Relaxed structures from a DFT study of these cases:
- an O vacancy with added N near the interface of amorphous HfO2 on amorphous InGaZn4O7
- an O vacancy near the interface of amorphous HfO2 on amorphous InGaZn4O7

They can include metastable forms and reference structures, such as a clean host or a free molecule. Learned potentials proposed many of the starting structures, and made any amorphous part.

A periodic cell (Ga11Hf40In11NO156Zn44, net moment 1 μB), relaxed in r2SCAN:
263
Lattice="11 0 0 0 11 0 0 0 26.5684" pbc="T T T"
O 4.391 8.593 0.143
O 10.945 7.102 0.563
O 2.944 6.46 0.675
In 1.468 2.507 0.842
O 6.77 8.95 0.925
O 9.714 9.481 0.888
Zn 7.34 7.092 1.12
Zn 0.145 10.776 1.056
O 6.174 5.533 1.322
Zn 5.904 1.775 1.437
O 1.867 9.954 1.437
O 1.279 4.464 1.481
Zn 2.861 8.351 1.462
O 5.173 10.961 1.524
In 7.986 10.493 1.597
O 10.857 1.562 2.027
Zn 4.429 6.006 1.979
Zn 3.324 0.047 2.136
Zn 10.164 7.917 2.187
O 7.803 1.429 2.311
O 2.628 1.847 2.466
Zn 5.533 9.126 2.516
O 5.407 3.223 2.589
O 8.901 4.117 2.68
Zn 6.926 4.354 2.702
Ga 9.299 2.352 2.776
O 8.422 7.247 2.789
O 4.232 7.787 2.885
Zn 1.474 5.169 3.221
O 3.455 5.4 3.608
O 7.041 9.947 3.585
Zn 0.988 1.83 3.709
In 3.737 3.198 3.737
O 0.116 6.503 3.658
O 10.259 9.171 3.916
O 3.981 10.58 3.998
In 9.046 5.704 4.123
Zn 5.779 0.219 4.393
O 1.72 3.51 4.439
O 9.958 1.875 4.518
Zn 8.207 8.691 4.463
O 7.092 4.88 4.626
Ga 3.605 7.025 4.619
O 2.188 8.356 4.562
Zn 10.142 10.939 4.718
Ga 0.406 7.953 4.772
O 5.031 2.052 5.036
O 1.27 0.296 5.086
Ga 2.738 10.03 5.163
Zn 6.368 3.358 5.472
O 8.28 7.198 5.673
O 5.042 7.374 5.719
Zn 1.05 4.687 5.904
O 10.051 4.958 5.864
Zn 9.564 3.064 6.105
Zn 6.528 6.147 6.091
O 8.885 10.391 6.095
O 2.383 6.097 6.214
O 5.994 10.829 6.392
Ga 1.191 1.355 6.633
O 0.103 7.947 6.583
O 7.769 2.419 6.73
Zn 4.685 1.308 6.777
Zn 5.322 8.959 6.807
Ga 7.676 0.498 6.927
O 0.469 3.001 6.924
O 5.353 4.496 6.873
O 3.278 9.494 6.885
In 9.471 6.579 7.322
O 2.86 1.134 7.392
Zn 3.728 5.339 7.443
Zn 10.193 9.579 7.357
Zn 2.009 7.691 7.54
O 0.093 0.317 7.696
O 7.63 5.54 7.965
In 6.591 3.669 8.415
O 6.288 8.344 8.4
O 5.236 2.031 8.514
Ga 2.679 10.473 8.476
O 7.692 0.276 8.74
Zn 0.648 3.905 8.707
O 10.693 5.587 8.726
O 9.384 8.409 8.739
O 3.501 6.905 8.751
O 2.604 4.172 8.89
O 1.464 9.115 8.855
Zn 3.322 2.387 9.2
Ga 0.246 0.955 9.428
Zn 5.759 0.541 9.615
In 6.749 6.498 9.596
Zn 4.581 8.326 9.637
O 4.201 10.26 9.618
O 2.05 0.815 9.817
O 10.676 2.626 9.81
In 7.704 9.367 9.815
O 5.361 4.937 10.041
In 10.916 8.974 10.283
Zn 8.297 1.38 10.409
O 7.388 3.145 10.403
In 3.299 5.563 10.407
O 10.089 10.928 10.366
Ga 10.298 5.942 10.461
O 8.452 6.126 10.87
O 6.23 8.058 10.918
O 4.062 2.157 11.041
O 0.545 7.15 11.046
O 6.936 0.037 11.099
Zn 5.585 3.383 11.351
In 3.332 0.042 11.531
O 8.987 8.896 11.502
Zn 8.454 4.285 11.632
O 3.737 7.319 11.594
O 10.483 4.588 11.725
Zn 10.781 2.652 11.768
O 1.558 9.914 11.947
Zn 2.037 8.058 12.1
O 2.439 4.724 12.156
Zn 9.441 10.663 12.243
O 9.103 1.636 12.296
Zn 2.765 2.723 12.417
Zn 8.264 7.414 12.51
Ga 5.178 8.028 12.564
O 4.753 9.826 12.582
Zn 6.423 10.819 12.944
O 1.033 1.903 12.994
Zn 0.653 5.484 13.045
O 5.192 3.986 13.186
O 6.507 7.018 13.408
O 3.735 0.993 13.456
O 8.216 4.13 13.558
O 1.419 7.193 13.716
Zn 1.04 10.941 13.699
O 6.579 1.617 13.825
Zn 3.575 5.022 13.773
Ga 8.297 2.299 13.87
O 9.512 6.71 13.872
O 10.216 10.017 13.886
Zn 6.512 5.097 13.978
Zn 10.729 8.15 14.283
O 7.178 9.577 14.274
O 2.967 3.19 14.433
O 10.979 4.354 14.635
O 4.516 8.246 14.649
Zn 4.1 10.312 14.578
Hf 4.838 2.231 14.71
O 2.194 9.839 14.9
Hf 1.137 2.747 15.025
O 9.329 1.548 15.191
Hf 9.294 5.299 15.33
Hf 2.559 7.821 15.364
Hf 8.748 10.335 15.379
N 3.204 5.814 15.463
Hf 6.519 7.861 15.504
O 7.265 5.913 15.621
O 0.947 0.923 15.65
O 4.779 0.671 16.026
O 5.124 3.737 16.085
O 0.629 7.949 16.104
O 8.467 8.359 16.12
O 8.224 3.78 16.227
O 7.547 0.464 16.557
O 10.252 10.011 16.631
O 1.841 3.366 16.841
Hf 1.309 10.321 16.886
O 5.306 6.522 16.984
O 5.868 9.075 17.001
O 9.822 6.037 17.125
Hf 8.757 2.079 17.216
Hf 3.412 4.65 17.235
O 2.889 8.774 17.181
Hf 6.615 4.693 17.373
Hf 10.111 8.038 17.461
Hf 5.851 0.053 17.68
O 1.965 0.719 18.106
O 10.255 3.519 18.07
Hf 4.451 7.905 18.183
O 10.16 1.029 18.308
O 7.254 2.841 18.321
O 2.998 6.24 18.437
Hf 0.908 2.316 18.537
O 4.925 4.259 18.558
O 0.356 9.375 18.637
O 7.681 5.81 18.737
O 8.764 8.645 18.925
O 7.48 0.249 19.024
O 4.717 9.863 18.965
O 5.091 1.476 19.219
Hf 9.566 5.114 19.197
O 2.328 3.796 19.253
O 0.279 6.82 19.334
Hf 9.352 10.593 19.575
O 5.615 7.409 19.833
Hf 4.191 3.21 20.132
Hf 1.823 5.655 20.155
Hf 7.203 1.968 20.314
Hf 7.651 7.674 20.299
O 8.643 3.623 20.378
Hf 1.055 8.758 20.389
O 0.622 1.985 20.529
O 2.384 10.297 20.583
Hf 4.348 10.944 20.567
O 2.703 7.553 20.732
O 8.974 1.108 20.848
O 10.932 4.656 20.754
O 8.962 6.385 20.953
O 5.905 3.386 21.134
O 10.863 10.323 21.057
O 3.336 1.644 21.206
O 3.576 4.978 21.24
O 8.34 9.497 21.29
O 6.156 0.5 21.438
Hf 9.997 2.731 21.583
Hf 4.687 7.338 21.686
Hf 1.575 0.706 21.86
O 4.705 9.415 21.895
O 10.951 7.952 22.067
O 6.703 7.961 22.167
O 1.391 5.885 22.353
Hf 10.196 5.886 22.503
O 7.872 2.518 22.684
O 5.763 5.856 22.655
Hf 6.592 10.015 22.716
O 1.72 3.194 22.94
Hf 9.893 9.841 22.865
O 10.826 1.128 22.956
Hf 6.545 4.039 22.996
O 1.592 9.705 23.024
O 10.298 3.922 23.22
Hf 2.935 4.621 23.177
O 3.586 7.262 23.39
O 8.278 5.46 23.469
Hf 1.557 7.684 23.45
O 4.623 3.449 23.641
O 8.282 10.857 23.565
O 2.361 0.955 23.803
O 8.847 8.228 23.779
Hf 7.103 7.056 24.107
O 5.726 0.574 24.241
Hf 0.529 2.441 24.497
O 10.967 6.709 24.488
O 6.066 8.872 24.513
Hf 7.76 1.476 24.665
O 10.755 9.678 24.772
Hf 4.064 1.85 24.864
Zn 9.135 4.114 24.921
O 2.46 5.647 24.878
O 7.177 3.545 24.992
Hf 1.83 10.402 25.032
O 9.543 2.071 25.128
O 5.597 6.088 25.266
O 2.138 8.381 25.283
Hf 3.907 7.132 25.492
O 2.395 2.9 25.571
Hf 9.849 8.081 25.654
O 3.664 -0.001 25.779
O 10.984 4.087 25.751
O 8.182 6.992 25.921
O 0.815 0.873 26.063
Hf 5.562 10.158 26.073
O 7.289 0.362 26.324
Zn 5.901 4.375 26.283
O 5.096 2.581 26.393
Hf 1.085 5.632 26.414

A periodic cell (Ga11Hf40In11NO156Zn44, net moment 1 μB), relaxed in r2SCAN:
263
Lattice="11 0 0 0 11 0 0 0 26.5684" pbc="T T T"
O 4.384 8.607 0.144
O 10.942 7.11 0.556
O 2.942 6.471 0.671
In 1.462 2.511 0.843
O 6.77 8.961 0.915
O 9.712 9.49 0.877
Zn 7.338 7.102 1.114
Zn 0.148 10.779 1.055
O 6.172 5.543 1.319
Zn 5.902 1.786 1.425
O 1.279 4.471 1.479
Zn 2.855 8.36 1.457
O 1.859 9.96 1.475
O 5.168 10.972 1.523
In 7.986 10.505 1.587
O 10.853 1.567 2.027
Zn 4.425 6.015 1.971
Zn 3.322 0.056 2.144
Zn 10.164 7.926 2.178
O 7.798 1.436 2.317
O 2.624 1.857 2.47
Zn 5.534 9.136 2.504
O 5.404 3.232 2.582
O 8.9 4.123 2.676
Zn 6.925 4.362 2.696
Ga 9.297 2.358 2.776
O 8.422 7.255 2.783
O 4.236 7.798 2.879
Zn 1.472 5.176 3.219
O 3.452 5.415 3.61
O 0.117 6.512 3.65
O 7.044 9.953 3.578
Zn 0.986 1.841 3.711
In 3.735 3.21 3.732
O 10.259 9.179 3.907
O 3.99 10.587 4.002
In 9.048 5.711 4.118
Zn 5.79 0.244 4.369
O 1.72 3.523 4.441
Zn 8.21 8.691 4.449
O 9.96 1.882 4.517
O 7.094 4.886 4.621
Ga 3.617 7.042 4.606
O 2.192 8.359 4.567
Zn 10.143 10.944 4.717
Ga 0.406 7.962 4.762
O 5.031 2.064 5.03
O 1.272 0.302 5.088
Ga 2.741 10.036 5.161
Zn 6.368 3.367 5.468
O 8.282 7.203 5.668
O 5.053 7.383 5.708
Zn 1.055 4.696 5.911
O 10.056 4.968 5.86
Zn 9.568 3.076 6.103
Zn 6.534 6.151 6.091
O 8.899 10.397 6.102
O 2.388 6.103 6.249
O 6.013 10.851 6.372
Ga 1.189 1.363 6.633
O 0.1 7.947 6.571
O 7.774 2.429 6.727
Zn 5.369 8.99 6.734
Zn 4.683 1.307 6.765
Ga 7.692 0.51 6.928
O 0.469 3.008 6.926
O 5.357 4.51 6.872
O 3.3 9.501 6.877
In 9.476 6.585 7.32
O 2.859 1.143 7.393
Zn 10.208 9.578 7.364
Zn 3.723 5.321 7.466
Zn 2.004 7.682 7.538
O 0.101 0.319 7.7
O 7.64 5.534 7.959
O 6.354 8.351 8.332
In 6.595 3.662 8.407
O 5.241 2.029 8.497
Ga 2.674 10.474 8.46
O 7.703 0.283 8.741
Zn 0.654 3.903 8.714
O 10.694 5.583 8.727
O 9.408 8.403 8.745
O 3.507 6.914 8.812
O 1.464 9.109 8.83
O 2.615 4.168 8.882
Zn 3.326 2.378 9.198
Ga 0.246 0.947 9.436
Zn 4.645 8.367 9.449
Zn 5.755 0.559 9.625
In 6.751 6.475 9.589
O 4.206 10.264 9.586
O 2.05 0.796 9.823
O 10.688 2.62 9.814
In 7.716 9.361 9.79
O 5.362 4.913 10.021
In 10.95 8.966 10.305
Zn 8.287 1.372 10.414
O 7.386 3.137 10.396
In 3.305 5.535 10.433
O 10.101 10.905 10.375
Ga 10.291 5.934 10.462
O 6.102 8.028 10.841
O 8.44 6.132 10.871
O 4.082 2.119 11.027
O 6.924 0.009 11.093
O 0.55 7.129 11.057
Zn 5.588 3.367 11.348
In 3.326 0.004 11.519
O 8.952 8.883 11.494
Zn 8.432 4.283 11.634
O 10.442 4.575 11.724
Zn 10.779 2.647 11.774
O 1.569 9.833 11.919
O 3.711 6.998 11.966
O 2.345 4.627 12.101
Zn 2.059 7.99 12.148
Zn 9.409 10.648 12.238
O 9.091 1.626 12.288
Zn 2.764 2.679 12.405
Zn 8.287 7.404 12.53
Ga 5.175 7.979 12.535
O 4.723 9.765 12.559
Zn 6.379 10.802 12.937
O 1.024 1.855 12.983
Zn 0.615 5.463 13.052
O 5.171 4.002 13.159
O 3.738 0.959 13.44
O 6.525 7.036 13.402
O 8.189 4.125 13.558
Zn 3.541 5.102 13.645
Zn 1.025 10.916 13.684
O 6.554 1.618 13.792
O 1.374 7.159 13.76
Ga 8.275 2.293 13.858
O 9.518 6.694 13.878
O 10.201 10.005 13.875
Zn 6.486 5.101 13.978
Zn 10.719 8.146 14.312
O 7.156 9.593 14.277
O 2.965 3.189 14.403
O 10.954 4.32 14.633
Zn 4.087 10.302 14.59
Hf 4.822 2.243 14.695
O 4.515 8.271 14.716
O 2.171 9.819 14.881
Hf 1.144 2.735 15.007
O 9.305 1.541 15.18
Hf 9.281 5.286 15.334
N 3.208 5.8 15.406
Hf 2.559 7.81 15.38
Hf 8.733 10.345 15.371
Hf 6.502 7.868 15.509
O 0.942 0.917 15.645
O 7.253 5.915 15.615
O 4.767 0.683 16.021
O 5.129 3.741 16.066
O 0.629 7.974 16.135
O 8.461 8.363 16.108
O 8.208 3.778 16.228
O 7.53 0.471 16.552
O 10.232 10.024 16.628
O 1.842 3.364 16.825
Hf 1.292 10.317 16.879
O 5.298 6.528 16.985
O 5.879 9.079 17.025
O 9.814 6.043 17.119
Hf 8.74 2.078 17.215
Hf 3.408 4.656 17.191
O 2.883 8.789 17.187
Hf 6.605 4.701 17.371
Hf 10.089 8.048 17.459
Hf 5.839 0.062 17.676
O 1.949 0.718 18.1
O 10.248 3.528 18.064
Hf 4.442 7.914 18.185
O 10.148 1.041 18.305
O 7.246 2.852 18.324
O 2.978 6.239 18.398
Hf 0.902 2.321 18.526
O 4.909 4.263 18.537
O 0.326 9.394 18.643
O 7.674 5.818 18.733
O 8.744 8.658 18.92
O 7.475 0.265 19.018
O 4.706 9.873 18.965
O 5.082 1.484 19.215
O 2.314 3.799 19.247
Hf 9.557 5.117 19.19
O 0.273 6.835 19.332
Hf 9.347 10.601 19.569
O 5.609 7.413 19.83
Hf 4.18 3.22 20.116
Hf 1.822 5.666 20.13
Hf 7.195 1.976 20.313
Hf 7.642 7.682 20.295
O 8.636 3.632 20.377
Hf 1.047 8.765 20.382
O 0.615 1.993 20.523
O 2.375 10.305 20.572
Hf 4.338 10.955 20.563
O 10.926 4.666 20.748
O 2.711 7.564 20.689
O 8.968 1.115 20.847
O 8.958 6.396 20.945
O 5.893 3.399 21.125
O 10.858 10.334 21.057
O 3.324 1.656 21.199
O 3.57 4.994 21.221
O 8.333 9.506 21.288
O 6.147 0.509 21.435
Hf 9.992 2.737 21.576
Hf 4.676 7.353 21.678
Hf 1.567 0.712 21.85
O 4.694 9.427 21.893
O 10.942 7.968 22.066
O 6.693 7.971 22.163
O 1.387 5.91 22.338
Hf 10.196 5.892 22.487
O 7.857 2.526 22.678
O 5.745 5.868 22.654
Hf 6.58 10.026 22.715
O 1.72 3.226 22.949
Hf 9.876 9.854 22.855
O 10.822 1.141 22.952
Hf 6.536 4.052 22.986
O 1.606 9.715 23.016
O 10.291 3.931 23.213
Hf 2.938 4.651 23.164
O 3.568 7.27 23.38
O 8.269 5.472 23.456
Hf 1.539 7.698 23.454
O 4.615 3.464 23.637
O 8.27 10.87 23.564
O 2.351 0.976 23.795
O 8.831 8.245 23.78
Hf 7.095 7.065 24.101
O 5.715 0.583 24.238
Hf 0.526 2.457 24.491
O 10.956 6.715 24.483
O 6.049 8.88 24.51
Hf 7.751 1.493 24.659
O 10.757 9.677 24.754
Hf 4.054 1.866 24.859
Zn 9.128 4.129 24.911
O 2.454 5.66 24.875
O 7.17 3.562 24.984
Hf 1.825 10.417 25.016
O 9.535 2.083 25.12
O 5.587 6.102 25.264
O 2.133 8.397 25.284
Hf 3.899 7.15 25.485
O 2.387 2.907 25.578
Hf 9.841 8.088 25.646
O 10.975 4.097 25.747
O 3.653 0.013 25.775
O 8.178 6.993 25.915
O 0.808 0.877 26.059
Hf 5.552 10.172 26.067
O 7.277 0.383 26.324
Zn 5.895 4.389 26.275
O 5.091 2.594 26.386
Hf 1.081 5.637 26.411

A periodic cell (Ga11Hf40In11NO156Zn44, charge +1), relaxed in r2SCAN:
263
Lattice="11 0 0 0 11 0 0 0 26.5684" pbc="T T T"
O 4.386 8.578 0.133
O 10.929 7.089 0.552
O 2.94 6.446 0.661
In 1.454 2.503 0.84
O 6.76 8.942 0.927
O 9.705 9.469 0.881
Zn 7.332 7.086 1.12
Zn 0.129 10.772 1.054
O 6.165 5.527 1.305
Zn 5.892 1.772 1.443
O 1.869 9.954 1.373
O 1.264 4.46 1.482
Zn 2.859 8.344 1.454
O 5.164 10.957 1.509
In 7.979 10.486 1.595
O 10.843 1.555 2.022
Zn 4.422 5.997 1.975
Zn 3.312 0.045 2.121
Zn 10.158 7.909 2.185
O 7.794 1.428 2.292
O 2.617 1.844 2.461
Zn 5.523 9.126 2.524
O 5.388 3.231 2.572
O 8.887 4.118 2.68
Zn 6.913 4.355 2.698
Ga 9.286 2.353 2.77
O 8.413 7.248 2.787
O 4.221 7.784 2.875
Zn 1.465 5.171 3.22
O 3.445 5.402 3.605
O 7.03 9.953 3.584
Zn 0.977 1.837 3.702
In 3.726 3.198 3.733
O 0.108 6.509 3.654
O 10.253 9.176 3.909
O 3.975 10.582 3.983
In 9.037 5.707 4.122
Zn 5.767 0.224 4.398
O 1.711 3.511 4.439
O 9.95 1.884 4.512
Zn 8.2 8.695 4.456
O 7.077 4.895 4.619
Ga 3.596 7.029 4.614
O 2.182 8.364 4.553
Zn 10.139 10.948 4.702
Ga 0.401 7.96 4.769
O 5.027 2.065 5.035
O 1.267 0.307 5.079
Ga 2.732 10.038 5.155
Zn 6.359 3.376 5.474
O 8.276 7.207 5.674
O 5.032 7.39 5.715
Zn 1.049 4.695 5.902
O 10.047 4.969 5.868
Zn 9.562 3.073 6.099
Zn 6.52 6.166 6.082
O 8.878 10.41 6.079
O 2.379 6.106 6.212
O 5.983 10.846 6.398
Ga 1.195 1.371 6.622
O 0.104 7.964 6.583
O 7.762 2.439 6.727
Zn 4.685 1.336 6.784
Zn 5.308 8.971 6.812
Ga 7.671 0.518 6.91
O 0.466 3.012 6.932
O 5.354 4.516 6.884
O 3.263 9.507 6.881
In 9.472 6.588 7.321
Zn 10.178 9.596 7.331
O 2.861 1.157 7.389
Zn 3.728 5.364 7.445
Zn 2.013 7.712 7.536
O 0.113 0.315 7.69
O 7.631 5.562 7.98
In 6.6 3.693 8.419
O 6.269 8.368 8.417
O 5.233 2.063 8.528
Ga 2.68 10.498 8.47
O 7.704 0.3 8.723
Zn 0.643 3.927 8.708
O 10.709 5.624 8.739
O 3.508 6.92 8.744
O 9.376 8.43 8.724
O 2.594 4.201 8.932
O 1.491 9.123 8.886
Zn 3.327 2.419 9.211
Ga 0.25 0.979 9.411
Zn 5.776 0.553 9.592
In 6.743 6.529 9.602
O 4.205 10.302 9.607
Zn 4.562 8.361 9.653
O 2.051 0.854 9.814
O 10.65 2.641 9.802
In 7.704 9.395 9.804
O 5.367 4.969 10.079
In 10.897 8.98 10.248
Zn 8.325 1.413 10.382
O 7.395 3.169 10.413
In 3.314 5.607 10.421
O 10.108 10.946 10.36
Ga 10.309 5.967 10.473
O 8.461 6.138 10.871
O 6.266 8.094 10.944
O 6.969 0.078 11.078
O 4.05 2.205 11.076
O 0.526 7.19 11.099
Zn 5.596 3.41 11.365
In 3.326 0.114 11.518
O 3.738 7.428 11.532
O 8.993 8.921 11.488
Zn 8.466 4.306 11.633
O 10.513 4.609 11.734
Zn 10.79 2.665 11.753
O 1.592 9.976 12.005
Zn 2.031 8.11 12.104
O 2.532 4.824 12.247
Zn 9.475 10.681 12.227
O 9.117 1.655 12.298
Zn 2.79 2.824 12.461
Zn 8.245 7.436 12.47
O 4.774 9.932 12.537
Ga 5.162 8.106 12.554
Zn 6.455 10.858 12.907
O 1.052 1.987 13.008
Zn 0.705 5.475 13.04
O 5.223 3.961 13.238
O 6.48 7.014 13.387
O 3.669 1.06 13.51
O 8.221 4.153 13.567
O 1.507 7.162 13.736
Zn 1.059 10.981 13.72
O 6.587 1.612 13.849
Ga 8.298 2.314 13.86
Zn 3.682 5.109 13.893
O 9.46 6.734 13.886
O 10.254 9.999 13.858
Zn 6.524 5.117 13.999
O 7.197 9.571 14.228
Zn 10.748 8.119 14.259
O 2.975 3.322 14.513
O 4.515 8.348 14.549
Zn 4.098 10.354 14.546
Hf 4.839 2.229 14.714
O 10.965 4.404 14.667
Hf 1.133 2.796 15.022
O 2.197 9.872 14.967
O 9.32 1.508 15.165
Hf 9.259 5.322 15.336
Hf 8.785 10.312 15.34
Hf 2.559 7.871 15.373
Hf 6.549 7.914 15.396
O 0.938 0.966 15.651
O 7.168 5.923 15.719
N 3.549 5.994 15.677
O 4.83 0.639 16.028
O 5.103 3.684 16.141
O 0.625 7.857 16.076
O 8.475 8.354 16.085
O 8.229 3.727 16.183
O 4.734 6.513 16.497
O 7.583 0.373 16.579
O 10.286 9.976 16.578
O 1.784 3.389 16.864
Hf 1.297 10.377 16.914
O 5.837 8.895 17.026
Hf 8.806 2.017 17.17
O 9.78 6.023 17.152
O 2.807 8.796 17.238
Hf 3.395 4.581 17.278
Hf 6.646 4.481 17.391
Hf 10.126 8.025 17.45
Hf 5.864 10.994 17.691
O 1.981 0.759 18.118
O 10.216 3.482 18.052
Hf 4.343 7.911 18.19
O 10.17 0.978 18.287
O 7.259 2.722 18.274
O 3 6.204 18.445
Hf 0.885 2.325 18.558
O 4.934 4.25 18.582
O 0.31 9.398 18.642
O 7.605 5.698 18.696
O 8.744 8.605 18.89
O 4.654 9.836 18.927
O 7.446 0.162 19.053
O 5.09 1.438 19.202
Hf 9.512 5.081 19.191
O 2.332 3.778 19.256
O 0.308 6.853 19.331
Hf 9.35 10.542 19.577
O 5.594 7.384 19.775
Hf 4.183 3.184 20.161
Hf 1.808 5.643 20.16
Hf 7.189 1.904 20.325
O 8.622 3.581 20.343
Hf 7.628 7.683 20.295
Hf 1.039 8.732 20.379
O 0.607 1.975 20.537
O 2.364 10.284 20.567
Hf 4.321 10.92 20.554
O 10.909 4.648 20.722
O 2.717 7.548 20.678
O 8.971 1.075 20.826
O 8.937 6.369 20.907
O 5.907 3.354 21.122
O 10.854 10.302 21.061
O 3.33 1.618 21.209
O 3.574 4.964 21.23
O 8.339 9.463 21.266
O 6.125 0.482 21.444
Hf 9.97 2.71 21.585
Hf 4.674 7.309 21.661
Hf 1.555 0.679 21.866
O 4.687 9.391 21.865
O 10.939 7.936 22.058
O 6.679 7.951 22.15
O 1.384 5.88 22.327
Hf 10.178 5.881 22.487
O 5.757 5.833 22.624
O 7.873 2.498 22.652
Hf 6.555 10.004 22.735
O 10.81 1.121 22.946
O 1.722 3.194 22.942
Hf 9.879 9.822 22.867
Hf 6.544 4.024 22.984
O 1.588 9.69 23.023
O 10.292 3.921 23.2
Hf 2.937 4.62 23.178
O 8.269 5.452 23.44
O 3.573 7.237 23.363
Hf 1.541 7.669 23.455
O 8.265 10.846 23.538
O 4.619 3.434 23.624
O 2.333 0.946 23.805
O 8.827 8.218 23.768
Hf 7.089 7.039 24.097
O 5.721 0.543 24.224
Hf 0.532 2.427 24.491
O 10.944 6.695 24.472
O 6.041 8.847 24.504
Hf 7.754 1.456 24.663
O 10.744 9.659 24.764
Hf 4.055 1.841 24.86
Zn 9.139 4.098 24.91
O 2.439 5.647 24.864
O 7.182 3.533 24.968
Hf 1.824 10.389 25.047
O 9.538 2.058 25.106
O 5.582 6.061 25.238
O 2.132 8.363 25.277
Hf 3.901 7.121 25.481
O 2.401 2.89 25.574
O 10.985 4.07 25.74
Hf 9.831 8.067 25.652
O 3.661 10.989 25.764
O 8.162 6.978 25.909
O 0.803 0.87 26.056
Hf 5.555 10.143 26.076
O 7.298 0.332 26.304
Zn 5.905 4.361 26.274
O 5.117 2.558 26.37
Hf 1.077 5.622 26.415
